Relaxed structures from a DFT study of one added water molecule (whole or as two hydroxyls) in amorphous In-Zn oxide (In:Zn = 1:5)

They can include metastable forms and reference structures, such as a clean host or a free molecule. Learned potentials proposed many of the starting structures, and made any amorphous part.

A periodic cell (H2In12O79Zn60), relaxed in r2SCAN:
153
Lattice="12.1805 0 0 0 12.1805 0 0 0 12.1805" pbc="T T T"
O 4.829 10.62 0.153
O 9.456 1.518 0.279
Zn 1.059 11.898 0.334
Zn 4.844 2.669 0.543
O 1 1.729 0.843
Zn 8.945 9.229 0.943
Zn 6.529 11.009 0.908
Zn 7.663 1.25 0.98
O 8.65 7.278 1.074
O 11.208 3.891 1.235
In 1.229 4.155 1.177
O 1.068 6.272 1.225
Zn 10.604 7.012 1.237
In 11.121 1.754 1.333
Zn 2.968 6.686 1.325
O 4.24 0.905 1.405
Zn 7.624 4.466 1.441
O 11.015 8.997 1.427
O 6.629 2.738 1.545
O 3.331 3.605 1.6
O 4.058 8.282 1.556
Zn 3.622 10.252 1.614
O 6.101 5.743 1.738
Zn 0.879 9.036 1.7
O 1.749 10.8 1.703
O 7.23 9.421 1.922
Zn 2.677 1.765 2.12
Zn 6.986 7.434 2.187
O 9.51 11.479 2.585
O 6.809 12.174 2.588
Zn 4.662 4.686 2.678
O 10.755 6.316 3.04
Zn 4.941 0.226 3.119
Zn 10.449 4.344 3.086
Zn 10.767 10.086 3.099
O 8.496 4.115 3.23
Zn 0.541 6.34 3.236
O 1.025 4.289 3.318
O 3.424 6.05 3.259
O 1.595 8.143 3.303
O 10.939 1.945 3.387
Zn 7.036 2.501 3.43
Zn 3.686 8.009 3.522
O 3.889 10.704 3.489
In 7.848 10.578 3.623
Zn 1.912 11.25 3.638
O 1.93 1.091 3.747
Zn 9.629 0.63 3.981
O 5.724 3.872 4.128
O 7.393 6.961 4.088
Zn 9.385 7.182 4.103
O 0.161 10.395 4.121
O 9.381 9.156 4.241
In 0.509 2.615 4.453
Zn 7.249 5.083 4.486
Zn 2.443 5.135 4.679
O 7.98 1.631 4.883
O 4.821 0.537 5.097
O 11.014 4.017 5.144
O 4.504 8.384 5.223
In 0.919 8.569 5.241
Zn 4.746 10.494 5.238
O 0.833 6.365 5.296
Zn 6.453 8.096 5.354
O 6.737 10.131 5.358
O 2.641 3.168 5.536
O 10.034 11.87 5.592
In 9.329 2.995 5.717
Zn 4.642 3.591 5.669
In 2.806 1.004 5.81
O 2.054 11.133 5.797
O 9.886 6.956 6.022
In 12.081 11.512 5.954
O 0.528 1.398 6.146
Zn 6.349 1.037 6.204
Zn 9.779 9.028 6.15
O 7.972 4.479 6.324
O 3.792 5.33 6.356
In 11.508 5.578 6.509
O 11.691 9.335 6.568
Zn 3.76 7.266 6.653
O 2.114 8.261 6.979
O 5.489 2.604 7.112
O 7.061 7.661 7.122
Zn 2.431 4.052 7.312
Zn 2.687 10.108 7.335
Zn 7.069 10.299 7.322
O 4.58 10.663 7.382
In 9.387 0.064 7.544
O 10.023 2.203 7.528
In 8.497 6.222 7.523
H 4.377 11.62 7.525
O 7.29 0.102 7.626
O 0.554 4.194 7.738
Zn 12.049 2.264 7.774
Zn 7.04 3.465 7.798
O 9.152 9.984 7.8
O 3.104 0.798 7.86
O 11.48 11.796 8.037
Zn 4.87 5.076 8.201
O 10.379 5.66 8.342
Zn 11.199 9.954 8.383
O 4.424 6.955 8.51
Zn 0.999 8.237 8.633
O 6.768 5.254 8.794
O 3.564 3.845 8.877
O 1.537 10.208 8.898
Zn 4.219 1.888 9.033
Zn 1.835 0.013 9.066
In 6.312 7.588 9.124
O 6.679 9.678 9.174
H 10.473 4.489 9.336
O 7.567 2.551 9.443
O 0.593 1.559 9.493
Zn 9.499 2.388 9.526
Zn 0.626 4.689 9.616
O 8.524 7.401 9.646
Zn 4.965 10.514 9.565
O 9.426 0.436 9.705
O 1.335 6.607 9.677
O 11.462 8.634 9.666
Zn 8.588 9.443 9.67
O 5.156 0.232 9.825
Zn 7.066 0.607 9.781
Zn 10.475 6.997 9.779
Zn 11.424 0.242 9.931
O 10.731 3.794 10.034
Zn 3.232 7.142 10.018
O 3.874 9.022 10.306
Zn 7.062 4.076 10.517
Zn 3.442 4.199 10.848
Zn 2.191 9.889 10.767
O 3.584 2.128 11.045
O 2.312 11.833 11.016
Zn 1.642 2.066 11.051
O 1.419 4.05 11.234
O 6.223 7.403 11.265
O 5.395 4.08 11.421
O 9.363 9.893 11.366
Zn 8.131 6.763 11.486
Zn 0.731 6.911 11.549
Zn 11.377 9.591 11.536
Zn 4.15 0.229 11.602
O 10.978 6.389 11.577
Zn 9.347 11.883 11.613
O 3.478 6.121 11.662
O 11.511 11.616 11.675
O 7.352 12.135 11.728
Zn 10.289 4.52 11.827
O 8.339 4.798 11.819
O 1.04 8.828 11.903
Zn 4.937 8.69 11.972
Zn 5.368 5.867 12.132

A periodic cell (H2In12O79Zn60), relaxed in HSE06:
153
Lattice="12.1805 0 0 0 12.1805 0 0 0 12.1805" pbc="T T T"
O 4.822 10.614 0.165
O 9.47 1.49 0.322
Zn 1.051 11.893 0.332
Zn 4.845 2.664 0.558
O 0.985 1.723 0.842
Zn 8.951 9.223 0.938
Zn 6.525 11.001 0.904
Zn 7.676 1.218 1.015
O 8.655 7.276 1.061
O 11.213 3.902 1.229
In 1.229 4.165 1.176
O 1.067 6.269 1.224
Zn 10.604 7.019 1.238
In 11.128 1.786 1.342
Zn 2.963 6.687 1.323
O 4.234 0.907 1.411
Zn 7.607 4.457 1.429
O 11.01 9.001 1.44
O 6.639 2.72 1.553
O 3.32 3.614 1.597
O 4.048 8.279 1.56
Zn 3.618 10.245 1.628
O 6.095 5.745 1.727
Zn 0.868 9.047 1.704
O 1.744 10.802 1.707
O 7.237 9.412 1.915
Zn 2.667 1.77 2.11
Zn 7.007 7.42 2.187
O 9.488 11.465 2.618
O 6.801 12.145 2.59
Zn 4.661 4.699 2.679
O 10.756 6.318 3.039
Zn 4.939 0.219 3.122
Zn 10.452 4.35 3.091
Zn 10.757 10.085 3.122
O 8.498 4.133 3.218
Zn 0.541 6.335 3.235
O 1.012 4.272 3.316
O 3.405 6.042 3.262
O 1.58 8.142 3.314
O 10.947 1.944 3.385
Zn 7.052 2.545 3.442
Zn 3.672 7.997 3.527
O 3.884 10.704 3.499
In 7.836 10.555 3.612
Zn 1.907 11.257 3.641
O 1.932 1.1 3.748
Zn 9.63 0.631 3.987
O 5.728 3.896 4.13
O 7.399 6.963 4.089
Zn 9.393 7.183 4.114
O 0.16 10.391 4.134
O 9.371 9.154 4.254
In 0.506 2.602 4.446
Zn 7.266 5.088 4.493
Zn 2.429 5.123 4.682
O 8.001 1.653 4.88
O 4.815 0.547 5.099
O 11.01 4.006 5.153
O 4.511 8.373 5.219
In 0.902 8.558 5.239
Zn 4.75 10.488 5.24
O 0.818 6.36 5.3
Zn 6.459 8.092 5.363
O 6.74 10.127 5.353
O 2.65 3.164 5.537
O 10.057 11.896 5.608
In 9.338 2.991 5.734
Zn 4.643 3.596 5.665
In 2.807 1.008 5.806
O 2.042 11.158 5.798
O 9.897 6.948 6.029
In 12.086 11.518 5.957
O 0.532 1.405 6.138
Zn 6.344 1.041 6.209
Zn 9.787 9.02 6.156
O 7.998 4.478 6.331
O 3.785 5.329 6.361
In 11.506 5.563 6.504
O 11.696 9.335 6.562
Zn 3.756 7.266 6.653
O 2.105 8.261 6.959
O 5.506 2.621 7.098
O 7.075 7.628 7.121
Zn 2.438 4.045 7.314
Zn 2.666 10.107 7.316
Zn 7.091 10.317 7.315
O 4.554 10.679 7.376
O 10.028 2.201 7.528
In 8.511 6.213 7.521
H 4.331 11.629 7.517
O 7.313 0.108 7.616
In 9.402 0.068 7.55
O 0.56 4.201 7.738
Zn 12.059 2.267 7.769
Zn 7.045 3.473 7.803
O 9.157 9.99 7.8
O 3.111 0.796 7.851
O 11.487 11.797 8.034
Zn 4.861 5.082 8.2
O 10.386 5.661 8.332
Zn 11.197 9.957 8.369
O 4.436 6.963 8.508
Zn 0.999 8.24 8.626
O 6.766 5.249 8.791
O 3.565 3.846 8.884
O 1.537 10.208 8.891
Zn 1.839 0.016 9.061
Zn 4.204 1.88 9.05
In 6.323 7.576 9.111
O 6.674 9.659 9.146
H 10.481 4.488 9.335
O 7.566 2.552 9.447
O 0.602 1.561 9.49
Zn 9.493 2.394 9.511
Zn 4.967 10.507 9.531
Zn 0.644 4.701 9.615
O 8.524 7.393 9.641
O 9.441 0.445 9.704
O 1.345 6.618 9.678
O 11.46 8.636 9.651
Zn 8.579 9.433 9.666
O 5.157 0.222 9.831
Zn 7.061 0.616 9.802
Zn 10.476 7 9.772
Zn 11.431 0.251 9.928
O 10.726 3.799 10.03
Zn 3.246 7.146 10.019
O 3.866 9.029 10.304
Zn 7.055 4.074 10.515
Zn 2.186 9.896 10.761
Zn 3.446 4.188 10.861
O 3.582 2.122 11.049
O 2.303 11.837 11.015
Zn 1.639 2.069 11.057
O 1.418 4.05 11.242
O 6.216 7.403 11.246
O 5.397 4.073 11.432
O 9.356 9.889 11.359
Zn 8.12 6.758 11.482
Zn 0.73 6.923 11.548
Zn 11.372 9.591 11.525
Zn 4.141 0.217 11.605
O 10.98 6.396 11.572
Zn 9.356 11.884 11.606
O 3.48 6.123 11.662
O 11.515 11.602 11.656
O 7.362 12.132 11.735
Zn 10.29 4.533 11.817
O 8.337 4.795 11.813
O 1.035 8.835 11.904
Zn 4.92 8.689 11.966
Zn 5.367 5.867 12.12

A periodic cell (H2In12O79Zn60), relaxed in r2SCAN:
153
Lattice="12.1805 0 0 0 12.1805 0 0 0 12.1805" pbc="T T T"
O 4.899 10.487 0.308
Zn 1.14 11.955 0.305
O 9.432 1.386 0.385
Zn 4.914 2.708 0.684
O 0.881 1.779 0.761
Zn 6.655 10.841 0.935
Zn 9.041 9.106 0.955
Zn 7.653 1.133 1.092
O 8.73 7.159 1.09
In 1.212 4.17 1.233
O 4.28 0.923 1.302
O 11.168 3.9 1.319
O 1.067 6.294 1.268
Zn 2.957 6.69 1.341
Zn 10.715 6.938 1.277
O 11.085 8.957 1.43
In 11.054 1.769 1.454
Zn 7.683 4.445 1.513
O 6.692 2.705 1.607
O 3.324 3.584 1.618
O 4.125 8.205 1.615
O 6.105 5.684 1.747
Zn 0.956 9.013 1.693
O 1.814 10.807 1.687
Zn 3.671 10.138 1.756
Zn 2.668 1.743 2.045
O 7.345 9.314 1.955
Zn 7.058 7.342 2.206
O 9.565 11.431 2.625
O 6.84 12.075 2.582
Zn 4.661 4.676 2.75
Zn 4.994 0.246 3.091
O 10.859 6.339 3.111
Zn 10.829 10.032 3.114
Zn 10.507 4.39 3.167
O 8.545 4.12 3.314
O 1.014 4.263 3.346
O 3.347 5.95 3.305
Zn 0.663 6.307 3.32
O 1.664 8.155 3.332
O 10.936 1.911 3.499
Zn 7.069 2.53 3.499
Zn 3.732 7.851 3.558
In 7.92 10.503 3.646
O 3.932 10.793 3.581
Zn 1.911 11.25 3.628
O 1.934 1.094 3.684
Zn 9.662 0.557 4.048
O 7.47 6.924 4.108
O 5.773 3.885 4.166
Zn 9.455 7.13 4.171
O 0.207 10.374 4.159
O 9.463 9.1 4.264
In 0.541 2.615 4.495
Zn 7.277 5.08 4.595
O 8.03 1.601 4.899
Zn 2.537 5.108 4.922
O 4.874 0.906 4.956
O 11.062 4.024 5.194
O 4.59 8.264 5.193
In 1 8.572 5.277
O 6.782 10.074 5.335
Zn 4.757 10.308 5.28
O 0.945 6.356 5.366
Zn 6.539 8.029 5.407
O 2.644 3.148 5.626
O 10.024 11.752 5.633
In 2.87 0.948 5.714
In 9.374 2.99 5.713
Zn 4.661 3.499 5.677
O 2.092 11.15 5.837
In 12.099 11.468 6
Zn 6.427 0.966 6.113
O 0.498 1.347 6.13
O 9.964 6.913 6.094
Zn 9.807 9.002 6.175
O 4.043 5.31 6.327
O 8.061 4.48 6.404
In 11.63 5.547 6.563
O 11.747 9.277 6.625
Zn 3.817 7.225 6.682
O 2.216 8.312 6.986
O 5.638 2.566 7.122
O 7.129 7.551 7.161
Zn 6.916 10.287 7.335
O 4.746 10.522 7.277
Zn 2.873 10.149 7.358
In 9.342 0.026 7.558
O 7.254 0.079 7.628
O 9.957 2.164 7.556
Zn 2.371 3.315 7.624
In 8.64 6.197 7.632
O 2.923 1.221 7.823
Zn 11.953 2.177 7.756
O 0.574 4.038 7.772
O 9.119 9.933 7.819
Zn 7.152 3.487 7.87
O 11.425 11.744 8.038
Zn 4.803 5.006 8.176
O 10.627 5.694 8.448
Zn 11.074 9.909 8.387
Zn 4.678 1.634 8.538
O 4.424 6.899 8.548
Zn 1.018 8.34 8.588
O 6.736 5.202 8.874
O 1.666 10.311 8.893
O 3.681 3.663 9.02
Zn 1.92 0.078 9.06
In 6.323 7.512 9.13
O 6.674 9.619 9.222
Zn 4.928 10.515 9.297
O 0.563 1.45 9.45
O 7.609 2.531 9.521
Zn 0.124 4.836 9.53
Zn 9.558 2.416 9.615
O 1.308 6.665 9.607
O 9.383 0.391 9.737
O 8.581 7.346 9.664
O 11.523 8.703 9.717
Zn 8.556 9.42 9.705
O 5.172 0.264 9.834
Zn 7.169 0.57 9.846
Zn 11.401 0.111 9.913
Zn 10.542 7.063 9.853
Zn 3.177 7.234 9.964
H 3.344 2.372 10.18
O 3.918 9.07 10.293
O 10.982 3.407 10.408
Zn 6.946 4.023 10.571
Zn 3.268 4.421 10.827
Zn 2.23 9.92 10.776
Zn 0.565 2.536 11.003
O 2.494 11.882 11.046
H 2.726 1.187 11.066
O 3.132 2.116 11.104
O 1.322 4.312 11.245
O 6.253 7.322 11.281
O 5.223 3.98 11.442
O 9.379 9.861 11.393
Zn 8.157 6.687 11.5
Zn 0.803 6.835 11.525
O 11.018 6.334 11.6
Zn 11.45 9.573 11.572
Zn 4.432 0.003 11.675
O 3.495 6.235 11.654
O 11.599 11.564 11.665
Zn 9.354 11.828 11.652
Zn 10.252 4.479 11.845
O 8.293 4.72 11.84
O 7.304 12.08 11.762
Zn 4.945 8.621 11.941
O 1.138 8.789 11.907
Zn 5.363 5.802 12.146

A periodic cell (H2In12O79Zn60), relaxed in HSE06:
153
Lattice="12.1805 0 0 0 12.1805 0 0 0 12.1805" pbc="T T T"
O 4.892 10.489 0.308
Zn 1.129 11.958 0.301
O 9.449 1.363 0.417
Zn 4.92 2.71 0.708
O 0.865 1.779 0.76
Zn 9.043 9.105 0.945
Zn 6.641 10.847 0.941
Zn 7.666 1.116 1.116
O 8.735 7.161 1.076
In 1.204 4.179 1.233
O 4.275 0.926 1.309
O 11.167 3.908 1.31
O 1.066 6.29 1.266
Zn 2.951 6.69 1.34
Zn 10.715 6.947 1.277
O 11.079 8.964 1.439
In 11.057 1.798 1.46
Zn 7.67 4.442 1.507
O 6.702 2.693 1.619
O 3.314 3.597 1.618
O 4.105 8.21 1.618
O 6.099 5.689 1.746
Zn 0.942 9.027 1.695
O 1.807 10.813 1.688
Zn 3.665 10.144 1.758
O 7.349 9.312 1.946
Zn 2.663 1.756 2.039
Zn 7.082 7.334 2.208
O 6.832 12.057 2.593
O 9.542 11.423 2.655
Zn 4.66 4.695 2.763
Zn 4.99 0.242 3.099
O 10.861 6.337 3.108
Zn 10.82 10.038 3.131
Zn 10.514 4.391 3.172
O 8.548 4.135 3.307
O 0.983 4.244 3.335
O 3.324 5.944 3.316
Zn 0.666 6.3 3.318
O 1.647 8.157 3.341
O 10.946 1.91 3.492
Zn 7.083 2.571 3.512
Zn 3.71 7.845 3.56
In 7.91 10.483 3.634
O 3.929 10.79 3.587
Zn 1.907 11.258 3.63
O 1.939 1.103 3.684
Zn 9.667 0.561 4.054
O 7.482 6.923 4.108
O 5.776 3.909 4.181
Zn 9.468 7.134 4.177
O 0.208 10.375 4.168
O 9.456 9.1 4.269
In 0.54 2.602 4.487
Zn 7.299 5.084 4.606
O 8.049 1.628 4.903
Zn 2.528 5.109 4.944
O 4.87 0.928 4.957
O 11.054 4.011 5.205
O 4.598 8.242 5.186
In 0.983 8.563 5.274
O 6.788 10.061 5.324
Zn 4.764 10.278 5.274
O 0.931 6.351 5.37
Zn 6.548 8.021 5.411
O 2.647 3.144 5.621
O 10.043 11.771 5.645
In 2.874 0.957 5.706
In 9.381 2.989 5.743
Zn 4.663 3.5 5.685
O 2.085 11.179 5.833
In 12.104 11.476 6
Zn 6.438 0.986 6.102
O 0.494 1.353 6.12
O 9.98 6.912 6.095
Zn 9.815 9.009 6.172
O 4.019 5.301 6.35
O 8.083 4.481 6.423
In 11.629 5.532 6.556
O 11.752 9.283 6.614
Zn 3.819 7.226 6.687
O 2.208 8.314 6.964
O 5.641 2.567 7.129
O 7.135 7.509 7.157
Zn 2.857 10.153 7.334
Zn 6.907 10.306 7.328
O 4.737 10.513 7.27
In 9.35 0.019 7.561
O 7.272 0.079 7.605
O 9.961 2.154 7.561
Zn 2.378 3.314 7.62
In 8.664 6.203 7.622
O 2.925 1.217 7.81
Zn 11.96 2.176 7.751
O 0.577 4.04 7.767
O 9.128 9.934 7.818
Zn 7.142 3.499 7.882
O 11.431 11.745 8.033
Zn 4.781 5.008 8.198
O 10.634 5.698 8.431
Zn 11.079 9.91 8.37
Zn 4.678 1.608 8.529
O 4.431 6.909 8.551
Zn 1.025 8.341 8.583
O 6.715 5.194 8.887
O 1.675 10.314 8.884
O 3.667 3.659 9.035
Zn 1.918 0.085 9.058
In 6.335 7.488 9.119
O 6.673 9.588 9.195
Zn 4.934 10.493 9.289
O 0.561 1.455 9.452
O 7.609 2.53 9.525
Zn 0.139 4.838 9.523
Zn 9.556 2.413 9.603
O 1.317 6.673 9.611
O 9.386 0.389 9.732
O 8.585 7.329 9.651
O 11.525 8.704 9.701
Zn 8.55 9.405 9.693
O 5.182 0.244 9.83
Zn 10.548 7.065 9.842
Zn 11.4 0.117 9.904
Zn 7.172 0.578 9.87
Zn 3.191 7.23 9.973
H 3.357 2.395 10.173
O 3.907 9.07 10.3
O 10.977 3.412 10.4
Zn 6.943 4.016 10.576
Zn 2.226 9.93 10.77
Zn 3.27 4.403 10.861
H 2.729 1.204 11.046
Zn 0.543 2.539 11.007
O 2.482 11.89 11.044
O 3.172 2.105 11.091
O 1.321 4.299 11.257
O 6.249 7.323 11.268
O 9.374 9.852 11.381
O 5.229 3.978 11.46
Zn 8.149 6.681 11.493
Zn 0.799 6.851 11.525
O 11.02 6.341 11.592
Zn 11.444 9.572 11.56
O 11.598 11.555 11.647
Zn 9.363 11.826 11.648
Zn 4.41 0.001 11.672
O 3.496 6.23 11.659
Zn 10.254 4.489 11.833
O 8.292 4.719 11.838
O 7.319 12.079 11.775
Zn 4.933 8.62 11.942
O 1.132 8.798 11.906
Zn 5.366 5.805 12.14
